Relaxed point defects in Ca2HgRh2 (Immm)

Each is one defect in a periodic cell, named by the atoms that it adds and removes. Nearby atoms may have rearranged, and its site needn't be the most stable one. Unless it was free, the lattice is the bulk crystal's, which may come from another functional.

One Ca vacancy (Ca23Hg12Rh24, net moment 0.4 μB), relaxed in r2SCAN:
59
Lattice="0 -5.672 8.4838 0 0 16.9676 -13.393 0 33.9351" pbc="T T T"
Hg 0 -2.78 4.235
Ca 0 0 5.85
Rh 0 -4.096 8.395
Rh 0 -1.57 8.435
Hg -2.234 0 8.482
Ca -2.139 -2.944 10.233
Ca 0 0 10.961
Hg 0 -2.892 12.719
Rh -2.218 -1.263 12.695
Rh -2.275 -4.415 12.759
Ca 0 0 14.415
Ca -4.454 0 14.465
Ca -2.233 -2.839 15.214
Rh 0 -4.102 16.919
Rh 0 -1.576 16.879
Rh -4.453 -1.569 16.984
Hg -6.696 0 16.97
Hg -2.213 0 16.962
Ca -2.139 -2.728 18.717
Ca -4.486 0 19.482
Rh -2.218 -4.409 21.179
Hg -4.467 -2.84 21.218
Rh -6.696 -1.259 21.218
Rh -2.275 -1.257 21.243
Ca -8.939 0 22.967
Ca -4.454 0 22.967
Ca -6.696 -2.837 23.726
Ca -2.233 -2.833 23.698
Rh -4.453 -4.103 25.468
Rh -8.931 -1.591 25.472
Rh -4.462 -1.591 25.472
Hg -6.696 0 25.463
Ca -6.696 -2.822 27.203
Ca -8.976 0 27.947
Ca -4.417 0 27.947
Rh -6.696 -4.413 29.702
Hg -8.926 -2.832 29.701
Hg -4.467 -2.832 29.701
Rh -6.696 -1.253 29.699
Ca -8.939 0 31.433
Ca -6.696 -2.835 32.209
Hg -11.18 0 33.93
Rh -8.931 -4.081 33.956
Rh -4.462 -4.081 33.956
Rh -8.939 -1.569 33.951
Ca -6.696 -2.85 35.687
Ca -11.254 -2.728 35.684
Ca -8.906 0 36.45
Rh -11.175 -4.409 38.146
Rh -6.696 -4.419 38.183
Hg -8.926 -2.84 38.185
Rh -11.118 -1.257 38.211
Ca -11.16 -2.833 40.665
Rh -8.939 -4.103 42.435
Hg -11.158 0 42.417
Ca -11.254 -2.944 44.168
Rh -11.175 -1.263 46.63
Rh -11.118 -4.415 46.694
Ca -11.16 -2.839 49.149
